Relaxed structures: I-43m Ca4Al6O13(100) on Fm-3m MgO(100)

1 cell of Ca4Al6O13(100) on 9 of MgO(100), with [001] along [011]; the film is strained by +1.1% and +1.1% in the plane and −1.4% along its normal. The learned potential PET-MAD placed the film on the substrate, for up to three pairs of terminations. DFT then relaxed up to 6 Å on each side of the interface, with the rest of the substrate held and the rest of the film rigid, and the same atoms of each slab alone.

The interface (30 Al, 20 Ca, 81 Mg and 146 O atoms), relaxed in r2SCAN+rVV10:
277
Lattice="8.8772 0 0 0 8.8772 0 0 0 53.76" pbc="T T F"
Mg 2.956 0 6.686
Mg 5.915 0 6.686
Mg 8.875 0 6.686
O 1.477 1.479 6.67
O 4.436 1.479 6.67
O 7.396 1.479 6.67
Mg 2.956 2.959 6.686
Mg 5.915 2.959 6.686
Mg 8.875 2.959 6.686
O 1.477 4.438 6.67
O 4.436 4.438 6.67
O 7.396 4.438 6.67
Mg 2.956 5.918 6.686
Mg 5.915 5.918 6.686
Mg 8.875 5.918 6.686
O 1.477 7.397 6.67
O 4.436 7.397 6.67
O 7.396 7.397 6.67
O 2.956 -0.001 8.793
O 5.915 -0.001 8.793
O 8.874 -0.001 8.793
Mg 1.477 1.479 8.775
Mg 4.436 1.479 8.775
Mg 7.395 1.479 8.775
O 2.956 2.958 8.793
O 5.915 2.958 8.793
O 8.874 2.958 8.793
Mg 1.477 4.439 8.775
Mg 4.436 4.439 8.775
Mg 7.395 4.439 8.775
O 2.956 5.918 8.793
O 5.915 5.918 8.793
O 8.874 5.918 8.793
Mg 1.477 7.397 8.775
Mg 4.436 7.397 8.775
Mg 7.395 7.397 8.775
Mg 2.957 0 10.869
Mg 5.916 0 10.869
Mg 8.875 0 10.869
O 1.478 1.479 10.887
O 4.437 1.479 10.887
O 7.396 1.479 10.887
Mg 2.957 2.959 10.869
Mg 5.916 2.959 10.869
Mg 8.875 2.959 10.869
O 1.478 4.438 10.887
O 4.437 4.438 10.887
O 7.396 4.438 10.887
Mg 2.957 5.918 10.869
Mg 5.916 5.918 10.869
Mg 8.875 5.918 10.869
O 1.478 7.397 10.887
O 4.437 7.397 10.887
O 7.396 7.397 10.887
O 0 0 12.969
O 2.959 0 12.969
O 5.918 0 12.969
Mg 1.48 1.48 12.969
Mg 4.439 1.48 12.969
Mg 7.398 1.48 12.969
O 0 2.959 12.969
O 2.959 2.959 12.969
O 5.918 2.959 12.969
Mg 1.48 4.439 12.969
Mg 4.439 4.439 12.969
Mg 7.398 4.439 12.969
O 0 5.918 12.969
O 2.959 5.918 12.969
O 5.918 5.918 12.969
Mg 1.48 7.398 12.969
Mg 4.439 7.398 12.969
Mg 7.398 7.398 12.969
Mg 0 0 15.062
Mg 2.959 0 15.062
Mg 5.918 0 15.062
O 1.48 1.48 15.062
O 4.439 1.48 15.062
O 7.398 1.48 15.062
Mg 0 2.959 15.062
Mg 2.959 2.959 15.062
Mg 5.918 2.959 15.062
O 1.48 4.439 15.062
O 4.439 4.439 15.062
O 7.398 4.439 15.062
Mg 0 5.918 15.062
Mg 2.959 5.918 15.062
Mg 5.918 5.918 15.062
O 1.48 7.398 15.062
O 4.439 7.398 15.062
O 7.398 7.398 15.062
O 0 0 17.154
O 2.959 0 17.154
O 5.918 0 17.154
Mg 1.48 1.48 17.154
Mg 4.439 1.48 17.154
Mg 7.398 1.48 17.154
O 0 2.959 17.154
O 2.959 2.959 17.154
O 5.918 2.959 17.154
Mg 1.48 4.439 17.154
Mg 4.439 4.439 17.154
Mg 7.398 4.439 17.154
O 0 5.918 17.154
O 2.959 5.918 17.154
O 5.918 5.918 17.154
Mg 1.48 7.398 17.154
Mg 4.439 7.398 17.154
Mg 7.398 7.398 17.154
O 4.435 1.472 19.249
O 7.4 1.476 19.247
Mg 0.007 2.957 19.245
Mg 5.915 2.957 19.244
O 7.401 4.445 19.249
O 1.482 1.475 19.252
Mg 2.957 2.957 19.253
O 1.481 4.447 19.255
O 4.434 4.445 19.253
Mg 0.006 5.925 19.258
Mg 2.955 5.93 19.262
Mg 5.916 5.924 19.253
O 1.476 7.393 19.265
O 4.439 7.397 19.258
O 7.401 7.392 19.258
Mg 0.005 8.869 19.261
Mg 2.953 8.866 19.258
Mg 5.919 8.87 19.253
Mg 4.431 1.466 21.332
Mg 7.405 1.457 21.336
O 0.022 2.972 21.313
O 5.91 2.95 21.296
Mg 7.391 4.435 21.324
Mg 1.51 4.464 21.345
Mg 1.482 1.443 21.356
O 2.948 2.966 21.35
Mg 4.413 4.448 21.351
O 2.954 5.921 21.387
O 5.928 5.935 21.353
O 8.873 5.908 21.409
Mg 1.472 7.406 21.442
Mg 4.421 7.398 21.377
Mg 7.419 7.412 21.365
O 2.966 8.87 21.358
O 5.933 8.861 21.361
O 8.859 8.871 21.366
Mg 0.001 2.913 23.29
Mg 5.888 2.954 23.331
Mg 5.908 0.04 23.433
O 1.488 1.499 23.427
O 4.457 1.477 23.414
O 7.382 1.534 23.444
Mg 3.015 2.897 23.439
O 4.449 4.417 23.435
O 7.362 4.369 23.39
Mg 5.885 5.865 23.386
Mg 2.952 0.018 23.509
Mg 8.831 5.897 23.519
O 1.46 7.414 23.506
O 4.483 7.426 23.512
O 1.513 4.384 23.608
Mg 0.022 0.098 23.749
Mg 3.051 6.002 23.693
O 7.353 7.377 23.689
Al 1.44 4.61 25.419
O 8.729 5.267 25.583
O 2.806 5.623 25.766
O 8.14 0.558 26.024
Ca 7.689 7.127 25.97
O 1.358 3.044 26.14
Ca 7.928 2.925 26.178
O 3.566 1.169 26.475
O 1.081 7.569 26.733
Al 2.42 6.588 27.182
Al 2.324 2.14 27.254
Al 0.208 0.011 27.396
Al 4.349 0.139 27.542
O 7.093 4.037 27.801
O 3.791 7.461 27.919
O 1.223 1.141 28.233
O 7.902 7.915 28.381
O 3.176 3.081 28.456
O 5.567 0.705 28.59
O 1.826 5.647 28.567
Ca 5.423 3.07 28.727
Ca 8.415 5.551 28.683
Al 2.475 4.306 29.468
Al 6.813 8.706 29.517
Ca 3.76 7.239 30.284
O 1.199 3.567 30.422
O 3.777 4.997 30.417
O 7.703 0.996 30.497
Ca 1.082 1.303 30.455
O 6.018 7.493 30.512
O 5.681 3.005 30.914
O 8.12 5.522 30.917
Al 6.934 2.051 31.685
Al 4.688 4.227 31.693
Al 0.234 4.297 31.691
Al 6.865 6.472 31.687
O 2.461 8.702 31.692
O 8.156 3.046 32.461
O 5.645 5.477 32.465
O 6.14 1.109 32.931
O 3.66 3.429 32.872
O 1.262 5.093 32.873
O 7.659 7.421 32.928
Ca 3.878 1.17 32.998
Ca 1.042 7.354 32.994
Al 2.46 4.261 33.854
Al 6.899 8.702 33.853
Ca 8.243 2.844 34.712
Ca 5.552 5.679 34.714
O 8.183 0.583 34.777
O 1.628 3.061 34.834
O 3.293 5.46 34.835
O 5.616 7.941 34.775
O 3.681 1.083 35.247
O 1.243 7.444 35.244
Al 2.426 2.034 36.017
O 6.9 4.264 36.021
Al 2.495 6.49 36.014
Al 0.25 8.666 36.022
Al 4.673 8.736 36.02
O 1.206 1.038 36.794
O 3.718 7.484 36.79
O 5.701 0.655 37.202
O 8.098 7.867 37.202
Ca 5.481 2.916 37.323
O 3.22 2.983 37.257
O 1.702 5.547 37.261
Ca 8.317 5.608 37.327
Al 2.46 4.263 38.183
Al 6.899 8.699 38.184
Ca 1.113 1.24 39.043
Ca 3.805 7.283 39.041
O 1.178 3.502 39.105
O 3.744 5.021 39.107
O 7.731 1.022 39.164
O 6.066 7.499 39.163
O 5.681 3.005 39.573
O 8.12 5.522 39.576
Al 6.934 2.051 40.343
Al 0.234 4.297 40.35
Al 6.865 6.472 40.346
Al 4.688 4.227 40.352
O 2.461 8.702 40.351
O 8.156 3.046 41.12
O 5.645 5.477 41.124
O 6.095 1.073 41.545
O 1.264 5.065 41.544
O 7.68 7.466 41.536
Ca 3.851 1.231 41.645
O 3.685 3.458 41.56
Ca 1.043 7.313 41.692
Al 2.475 4.274 42.548
Al 6.908 8.714 42.48
Ca 8.328 2.933 43.388
Ca 5.547 5.589 43.371
O 8.14 0.585 43.452
O 1.733 3.031 43.536
O 3.244 5.48 43.55
O 5.693 7.912 43.474
O 3.766 1.077 43.97
O 1.213 7.381 43.951
O 7.252 4.635 44.341
Al 4.482 8.504 44.502
Al 0.196 8.612 44.677
Al 2.498 2.016 44.76
Al 2.456 6.437 44.8
O 1.202 1.009 45.343
O 3.744 7.388 45.504
Ca 8.167 5.753 45.941
O 1.573 5.555 46.028
O 8.189 8.103 46.109
O 2.953 2.939 46.167
Al 1.661 3.947 46.579
Ca 0.045 1.184 47.124
O 0.144 3.414 47.137

The strained slab of I-43m Ca4Al6O13(100) alone (30 Al, 20 Ca and 65 O atoms), relaxed in r2SCAN+rVV10:
115
Lattice="8.8772 0 0 0 8.8772 0 0 0 35.84" pbc="T T F"
O 0.182 5.094 6.765
Ca 8.802 7.286 6.84
Al 1.665 4.555 7.388
O 8.18 0.378 7.833
O 2.982 5.531 7.795
O 1.563 2.938 7.91
Ca 8.168 2.704 8.006
O 3.735 1.093 8.425
O 1.19 7.465 8.571
Al 2.441 2.034 9.125
Al 2.524 6.507 9.165
Al 0.186 8.735 9.261
Al 4.498 0.033 9.468
O 7.29 3.849 9.596
O 1.2 1.092 9.978
O 3.8 7.438 9.957
O 3.216 2.982 10.386
O 1.785 5.521 10.425
O 5.718 0.645 10.476
O 8.096 7.875 10.453
Ca 5.535 2.986 10.565
Ca 8.365 5.539 10.554
Al 2.489 4.227 11.374
Al 6.914 8.666 11.461
Ca 1.116 1.239 12.247
O 1.225 3.498 12.341
O 3.773 4.97 12.316
Ca 3.807 7.213 12.289
O 7.757 0.98 12.427
O 6.051 7.469 12.414
O 5.697 2.977 12.808
O 8.135 5.494 12.811
Al 6.949 2.023 13.578
Al 4.704 4.199 13.586
Al 0.25 4.269 13.584
Al 6.88 6.444 13.58
O 2.477 8.674 13.585
O 8.172 3.017 14.354
O 5.66 5.449 14.358
O 6.156 1.081 14.825
O 3.675 3.401 14.766
O 1.278 5.065 14.766
O 7.675 7.393 14.821
Ca 3.894 1.142 14.891
Ca 1.058 7.326 14.887
Al 2.476 4.233 15.748
Al 6.914 8.674 15.747
Ca 8.259 2.816 16.605
Ca 5.567 5.651 16.607
O 8.198 0.555 16.671
O 1.643 3.032 16.727
O 3.308 5.432 16.728
O 5.632 7.913 16.669
O 3.697 1.055 17.14
O 1.258 7.416 17.137
Al 2.442 2.006 17.91
O 6.915 4.235 17.915
Al 2.511 6.462 17.907
Al 0.265 8.638 17.916
Al 4.688 8.707 17.914
O 1.222 1.01 18.688
O 3.733 7.456 18.683
O 5.716 0.627 19.096
O 8.114 7.839 19.095
Ca 5.496 2.888 19.217
O 3.236 2.955 19.151
O 1.717 5.519 19.154
Ca 8.332 5.58 19.221
Al 2.476 4.235 20.076
Al 6.915 8.671 20.077
Ca 1.129 1.212 20.937
Ca 3.82 7.255 20.934
O 1.193 3.474 20.998
O 3.76 4.993 21
O 7.747 0.993 21.058
O 6.082 7.471 21.057
O 5.697 2.977 21.467
O 8.135 5.494 21.47
Al 6.949 2.023 22.237
Al 4.704 4.199 22.245
Al 0.25 4.269 22.243
Al 6.88 6.444 22.239
O 2.477 8.674 22.244
O 8.172 3.017 23.013
O 5.66 5.449 23.017
O 6.11 1.045 23.438
O 1.279 5.037 23.438
O 7.695 7.438 23.429
Ca 3.867 1.203 23.539
O 3.7 3.43 23.453
Ca 1.059 7.284 23.585
Al 2.49 4.246 24.441
Al 6.924 8.686 24.373
O 8.156 0.556 25.345
Ca 8.343 2.905 25.281
Ca 5.563 5.561 25.264
O 1.749 3.003 25.43
O 3.26 5.452 25.443
O 5.708 7.883 25.367
O 1.229 7.352 25.844
O 3.781 1.049 25.864
O 7.267 4.607 26.235
Al 4.497 8.476 26.395
Al 0.211 8.584 26.57
Al 2.513 1.987 26.654
Al 2.471 6.409 26.693
O 1.217 0.98 27.236
O 3.759 7.359 27.398
Ca 8.183 5.724 27.834
O 1.588 5.526 27.921
O 8.205 8.075 28.003
O 2.968 2.911 28.06
Al 1.676 3.919 28.473
Ca 0.06 1.155 29.017
O 0.159 3.386 29.03
